Relaxed structures: R-3c Al2O3(0001) on P63/mmc WSe2(0001)

4 cells of Al2O3(0001) on 9 of WSe2(0001), with [11-20] along [11-20]; the film is strained by +4.2% and +4.2% in the plane and −1.8% along its normal. The learned potential PET-MAD placed the film on the substrate, for up to three pairs of terminations. DFT then relaxed up to 6 Å on each side of the interface, with the rest of the substrate held and the rest of the film rigid, and the same atoms of each slab alone.

The interface (64 Al, 96 O, 72 Se and 36 W atoms), relaxed in r2SCAN+rVV10:
268
Lattice="9.8979 0 0 -4.949 8.5719 0 0 0 56" pbc="T T F"
Se 1.656 0.946 7.448
Se 4.955 0.946 7.448
Se 8.255 0.946 7.448
Se 0.006 3.803 7.448
Se 3.306 3.803 7.448
Se 6.605 3.803 7.448
Se -1.643 6.66 7.448
Se 1.656 6.66 7.448
Se 4.955 6.66 7.448
W 0.004 1.898 9.112
W 3.303 1.898 9.112
W 6.602 1.898 9.112
W -1.646 4.755 9.112
W 1.653 4.755 9.112
W 4.953 4.755 9.112
W -3.296 7.613 9.112
W 0.004 7.613 9.112
W 3.303 7.613 9.112
Se 1.654 0.945 10.772
Se 4.953 0.945 10.772
Se 8.252 0.945 10.772
Se 0.004 3.802 10.772
Se 3.303 3.802 10.772
Se 6.603 3.802 10.772
Se -1.646 6.66 10.772
Se 1.653 6.66 10.772
Se 4.953 6.66 10.772
Se 0 1.905 14.088
Se 3.299 1.905 14.088
Se 6.599 1.905 14.088
Se -1.65 4.762 14.088
Se 1.65 4.762 14.088
Se 4.949 4.762 14.088
Se -3.299 7.619 14.088
Se 0 7.619 14.088
Se 3.299 7.619 14.088
W 1.65 0.952 15.754
W 4.949 0.952 15.754
W 8.248 0.952 15.754
W 0 3.81 15.754
W 3.299 3.81 15.754
W 6.599 3.81 15.754
W -1.65 6.667 15.754
W 1.65 6.667 15.754
W 4.949 6.667 15.754
Se 0 1.905 17.421
Se 3.299 1.905 17.421
Se 6.599 1.905 17.421
Se -1.65 4.762 17.421
Se 1.65 4.762 17.421
Se 4.949 4.762 17.421
Se -3.299 7.619 17.421
Se 0 7.619 17.421
Se 3.299 7.619 17.421
Se 1.65 0.952 20.63
Se 4.949 0.952 20.63
Se 8.248 0.952 20.63
Se 0 3.81 20.63
Se 3.299 3.81 20.63
Se 6.599 3.81 20.63
Se -1.65 6.667 20.63
Se 1.65 6.667 20.63
Se 4.949 6.667 20.63
W 0 1.905 22.296
W 3.299 1.905 22.296
W 6.599 1.905 22.296
W -1.65 4.762 22.296
W 1.65 4.762 22.296
W 4.949 4.762 22.296
W -3.299 7.619 22.296
W 0 7.619 22.296
W 3.299 7.619 22.296
Se 1.65 0.952 23.962
Se 4.949 0.952 23.962
Se 8.248 0.952 23.962
Se 0 3.81 23.962
Se 3.299 3.81 23.962
Se 6.599 3.81 23.962
Se -1.65 6.667 23.962
Se 1.65 6.667 23.962
Se 4.949 6.667 23.962
Se 0.001 1.888 27.245
Se 3.293 1.892 27.216
Se 6.609 1.891 27.218
Se -1.651 4.753 27.204
Se 1.653 4.752 27.204
Se 4.951 4.761 27.215
Se -3.305 7.616 27.239
Se 0.003 7.614 27.204
Se 3.307 7.617 27.242
W 1.665 0.949 28.91
W 4.95 0.947 28.876
W 8.238 0.95 28.913
W 0.001 3.816 28.874
W 3.304 3.799 28.876
W 6.598 3.8 28.877
W 4.951 6.644 28.906
W -1.637 6.653 28.872
W 1.64 6.651 28.875
Se 1.654 4.747 30.538
Se -1.654 4.756 30.54
Se 0.004 7.617 30.539
Se 0.007 1.93 30.559
Se 3.315 1.907 30.558
Se 6.583 1.902 30.557
Se 4.953 4.739 30.556
Se -3.276 7.59 30.556
Se 3.276 7.594 30.559
Al 0.06 2.723 33.352
Al -2.447 7.058 33.411
Al 2.56 7.071 33.379
O 4.109 1.28 33.601
O 9.056 1.275 33.608
O 1.767 2.727 33.593
O 6.736 2.723 33.604
O -0.74 4.238 33.596
O 4.173 4.272 33.603
O 1.651 5.617 33.602
O 6.594 5.576 33.595
O -0.731 6.994 33.6
O 4.268 7.01 33.607
O 1.704 8.549 33.597
O -3.253 8.568 33.611
Al 5.007 2.757 33.797
Al -2.398 4.184 34.4
Al 2.524 4.204 34.4
Al -4.892 8.476 34.441
Al 0.047 8.461 34.401
Al 2.531 1.322 34.689
Al 7.491 1.34 34.69
Al 0.06 5.615 34.689
Al 4.994 5.619 34.689
O 0.826 1.226 35.701
O 5.759 1.269 35.667
O -1.644 2.878 35.704
O 3.338 2.85 35.666
O 1.027 4.184 35.688
O 5.92 4.157 35.668
O -1.667 5.495 35.684
O 3.283 5.512 35.703
O -4.124 7.146 35.693
O 0.817 7.173 35.687
O -1.466 8.459 35.703
O 3.475 8.473 35.696
Al 0.064 2.757 36.531
Al -2.421 7.04 36.538
Al 2.531 7.049 36.534
Al 5.006 2.759 36.595
Al -2.4 4.183 37.018
Al 2.526 4.204 37.018
Al -4.891 8.474 37.032
Al 0.047 8.459 37.018
O -0.696 1.455 37.834
O 4.253 1.455 37.834
O 1.564 2.757 37.835
O 6.513 2.757 37.835
O -0.695 4.064 37.834
O 4.254 4.064 37.834
O -3.171 5.741 37.834
O 1.778 5.741 37.834
O -0.91 7.043 37.835
O 4.039 7.043 37.835
O -3.169 8.35 37.834
O 1.78 8.35 37.834
Al 2.532 1.329 38.632
Al 7.481 1.329 38.632
Al 0.058 5.615 38.632
Al 5.007 5.615 38.632
Al 0.058 2.758 39.156
Al 5.007 2.758 39.156
Al -2.417 7.044 39.156
Al 2.532 7.044 39.156
O 3.285 0.025 39.953
O 8.234 0.025 39.953
O 1.025 1.331 39.955
O 5.974 1.331 39.955
O 3.287 2.634 39.955
O 8.236 2.634 39.955
O 0.81 4.311 39.953
O 5.759 4.311 39.953
O -1.449 5.617 39.955
O 3.5 5.617 39.955
O 0.812 6.92 39.955
O 5.761 6.92 39.955
Al -2.417 4.187 40.752
Al 2.532 4.187 40.752
Al -4.891 8.473 40.752
Al 0.057 8.473 40.752
Al 2.532 1.33 41.276
Al 7.481 1.33 41.276
Al 0.058 5.616 41.276
Al 5.007 5.616 41.276
O -0.695 1.207 42.073
O 4.254 1.207 42.073
O 1.778 2.884 42.073
O 6.727 2.884 42.073
O -0.91 4.186 42.074
O 4.039 4.186 42.074
O -3.169 5.493 42.073
O 1.78 5.493 42.073
O -0.696 7.17 42.073
O 4.253 7.17 42.073
O -3.385 8.472 42.074
O 1.564 8.472 42.074
Al 0.058 2.758 42.872
Al 5.007 2.758 42.872
Al -2.417 7.044 42.872
Al 2.532 7.044 42.872
Al -2.417 4.187 43.395
Al 2.532 4.187 43.395
Al -4.891 8.473 43.395
Al 0.058 8.473 43.395
O 0.81 1.454 44.192
O 5.759 1.454 44.192
O -1.449 2.759 44.195
O 3.5 2.759 44.195
O 0.812 4.063 44.194
O 5.761 4.063 44.194
O -1.664 5.739 44.192
O 3.285 5.739 44.192
O -3.924 7.045 44.195
O 1.025 7.045 44.195
O -1.662 8.349 44.194
O 3.287 8.349 44.194
Al 2.532 1.33 45.007
Al 7.481 1.33 45.007
Al 0.058 5.616 45.007
Al 5.006 5.616 45.007
Al 0.058 2.758 45.48
Al 5.007 2.758 45.48
Al -2.417 7.044 45.48
Al 2.532 7.044 45.48
O 4.064 1.343 46.341
O 9.013 1.343 46.341
O 1.754 2.649 46.341
O 6.703 2.649 46.341
O -0.696 4.282 46.341
O 4.253 4.282 46.341
O 1.589 5.629 46.341
O 6.538 5.629 46.341
O -0.721 6.935 46.341
O 4.228 6.935 46.341
O -3.17 8.568 46.341
O 1.779 8.568 46.341
Al -2.417 4.187 47.335
Al 2.532 4.187 47.335
Al -4.892 8.473 47.335
Al 0.057 8.473 47.335
Al 2.531 1.329 47.618
Al 7.48 1.329 47.618
Al 0.057 5.615 47.618
Al 5.006 5.615 47.618
O 0.88 1.251 48.428
O 5.829 1.251 48.428
O 3.288 2.8 48.428
O 8.237 2.8 48.428
O 0.951 4.226 48.428
O 5.9 4.226 48.428
O -1.595 5.537 48.428
O 3.354 5.537 48.428
O 0.814 7.086 48.428
O 5.763 7.086 48.428
O -1.523 8.512 48.428
O 3.426 8.512 48.428
Al 0.057 2.759 48.533
Al 5.006 2.759 48.533
Al -2.417 7.045 48.533
Al 2.531 7.045 48.533

The strained slab of R-3c Al2O3(0001) alone (64 Al and 96 O atoms), relaxed in r2SCAN+rVV10:
160
Lattice="9.8979 0 0 -4.949 8.5719 0 0 0 28.8" pbc="T T F"
Al 0.059 2.754 6.949
Al 5.008 2.754 6.949
Al -2.415 7.04 6.949
Al 2.534 7.04 6.949
O 4.114 1.287 6.988
O 9.063 1.287 6.988
O 1.777 2.713 6.988
O 6.725 2.713 6.988
O -0.764 4.261 6.988
O 4.185 4.261 6.988
O 1.64 5.573 6.988
O 6.589 5.573 6.988
O -0.698 6.999 6.988
O 4.251 6.999 6.988
O -3.238 8.547 6.988
O 1.71 8.547 6.988
Al -2.415 4.182 7.785
Al 2.534 4.183 7.785
Al -4.89 8.469 7.785
Al 0.059 8.469 7.785
Al 2.534 1.325 8.066
Al 7.483 1.325 8.066
Al 0.059 5.611 8.066
Al 5.008 5.611 8.066
O 0.811 1.231 9.074
O 5.76 1.231 9.074
O -1.636 2.865 9.074
O 3.313 2.865 9.074
O 1.003 4.166 9.074
O 5.952 4.166 9.074
O -1.664 5.517 9.074
O 3.285 5.517 9.074
O -4.11 7.151 9.074
O 0.839 7.15 9.074
O -1.471 8.452 9.074
O 3.477 8.452 9.074
Al 0.059 2.754 9.943
Al 5.008 2.754 9.943
Al -2.415 7.04 9.943
Al 2.534 7.04 9.943
Al -2.415 4.182 10.4
Al 2.534 4.182 10.4
Al -4.89 8.468 10.4
Al 0.059 8.468 10.4
O -0.695 1.45 11.222
O 4.254 1.45 11.222
O 1.566 2.752 11.223
O 6.515 2.752 11.223
O -0.693 4.059 11.222
O 4.256 4.059 11.222
O -3.169 5.736 11.222
O 1.78 5.736 11.222
O -0.909 7.038 11.223
O 4.04 7.038 11.223
O -3.168 8.345 11.222
O 1.781 8.345 11.222
Al 2.534 1.325 12.021
Al 7.483 1.325 12.021
Al 0.06 5.611 12.021
Al 5.009 5.611 12.021
Al 0.059 2.753 12.544
Al 5.008 2.753 12.544
Al -2.415 7.039 12.544
Al 2.534 7.039 12.544
O 3.286 0.02 13.341
O 8.235 0.02 13.341
O 1.027 1.326 13.343
O 5.976 1.326 13.343
O 3.288 2.63 13.343
O 8.237 2.63 13.343
O 0.812 4.306 13.341
O 5.761 4.306 13.341
O -1.448 5.612 13.343
O 3.501 5.612 13.343
O 0.814 6.915 13.343
O 5.763 6.915 13.343
Al -2.415 4.182 14.14
Al 2.534 4.182 14.14
Al -4.89 8.468 14.14
Al 0.059 8.468 14.14
Al 2.534 1.325 14.664
Al 7.483 1.325 14.664
Al 0.059 5.611 14.664
Al 5.008 5.611 14.664
O -0.693 1.202 15.461
O 4.256 1.202 15.461
O 1.78 2.879 15.462
O 6.729 2.879 15.462
O -0.909 4.181 15.462
O 4.04 4.181 15.462
O -3.168 5.488 15.461
O 1.781 5.488 15.461
O -0.695 7.165 15.462
O 4.254 7.165 15.462
O -3.383 8.467 15.462
O 1.566 8.467 15.462
Al 0.06 2.753 16.26
Al 5.008 2.753 16.26
Al -2.415 7.039 16.26
Al 2.534 7.039 16.26
Al -2.415 4.182 16.784
Al 2.534 4.182 16.784
Al -4.89 8.468 16.784
Al 0.06 8.468 16.784
O 0.812 1.449 17.581
O 5.761 1.449 17.581
O -1.448 2.755 17.583
O 3.501 2.755 17.583
O 0.814 4.058 17.582
O 5.763 4.058 17.582
O -1.663 5.735 17.581
O 3.286 5.735 17.581
O -3.922 7.041 17.583
O 1.027 7.041 17.583
O -1.661 8.344 17.582
O 3.289 8.344 17.582
Al 2.534 1.325 18.395
Al 7.483 1.325 18.395
Al 0.059 5.611 18.395
Al 5.008 5.611 18.395
Al 0.059 2.753 18.868
Al 5.008 2.753 18.868
Al -2.415 7.039 18.868
Al 2.534 7.039 18.868
O 4.065 1.339 19.729
O 9.014 1.339 19.729
O 1.755 2.644 19.729
O 6.704 2.644 19.729
O -0.694 4.277 19.729
O 4.255 4.277 19.729
O 1.591 5.625 19.729
O 6.54 5.625 19.729
O -0.719 6.93 19.729
O 4.23 6.93 19.729
O -3.169 8.563 19.729
O 1.78 8.563 19.729
Al -2.416 4.182 20.723
Al 2.533 4.182 20.723
Al -4.89 8.468 20.723
Al 0.059 8.468 20.723
Al 2.533 1.325 21.006
Al 7.482 1.325 21.006
Al 0.059 5.611 21.006
Al 5.008 5.611 21.006
O 0.881 1.246 21.817
O 5.83 1.246 21.817
O 3.29 2.795 21.817
O 8.239 2.795 21.817
O 0.953 4.221 21.816
O 5.902 4.221 21.816
O -1.593 5.532 21.817
O 3.356 5.532 21.817
O 0.816 7.081 21.817
O 5.765 7.081 21.817
O -1.522 8.507 21.816
O 3.427 8.507 21.816
Al 0.059 2.755 21.921
Al 5.008 2.755 21.921
Al -2.416 7.041 21.921
Al 2.533 7.041 21.921
